Relaxed structures: Fm-3m KH(100) on Fm-3m RbF(100)

1 cell of KH(100) on 1 of RbF(100), with [01-1] along [011]; the film is strained by −0.6% and −0.6% in the plane and +0.3% along its normal. The learned potential PET-MAD placed the film on the substrate, for up to three pairs of terminations. DFT then relaxed up to 6 Å on each side of the interface, with the rest of the substrate held and the rest of the film rigid, and the same atoms of each slab alone.

The interface (7 F, 7 H, 7 K and 7 Rb atoms), relaxed in r2SCAN+rVV10:
28
Lattice="3.9514 0 0 0 3.9514 0 0 0 50.4" pbc="T T F"
Rb 0 0.001 6.982
F 1.975 1.975 7.035
F 0.001 0.005 9.756
Rb 1.985 1.984 9.787
Rb 0 0 12.582
F 1.976 1.976 12.582
F 0 0 15.376
Rb 1.976 1.976 15.376
Rb 0 0 18.17
F 1.976 1.976 18.17
Rb 1.977 1.955 20.977
F 0.001 3.931 20.956
Rb 3.947 3.918 23.748
F 1.971 1.942 23.815
K 1.979 1.927 26.529
H 0.001 3.902 26.594
H 1.976 1.926 29.357
K 0 3.901 29.369
K 1.98 1.925 32.172
H 0.004 3.901 32.172
H 1.98 1.925 34.992
K 0.004 3.901 34.992
K 1.98 1.925 37.813
H 0.004 3.901 37.813
H 1.981 1.932 40.619
K 0.009 3.907 40.615
K 1.979 1.927 43.441
H 3.948 3.902 43.396

The strained slab of Fm-3m KH(100) alone (7 H and 7 K atoms), relaxed in r2SCAN+rVV10:
14
Lattice="3.9514 0 0 0 3.9514 0 0 0 30.24" pbc="T T F"
K 1.986 1.915 6.679
H 3.95 3.895 6.731
H 1.986 1.91 9.498
K 0.018 3.881 9.502
K 1.983 1.92 12.292
H 0.007 3.896 12.292
H 1.983 1.92 15.112
K 0.007 3.896 15.112
K 1.983 1.92 17.933
H 0.007 3.896 17.933
H 1.984 1.928 20.739
K 0.013 3.902 20.735
H 0 3.898 23.515
K 1.982 1.922 23.561
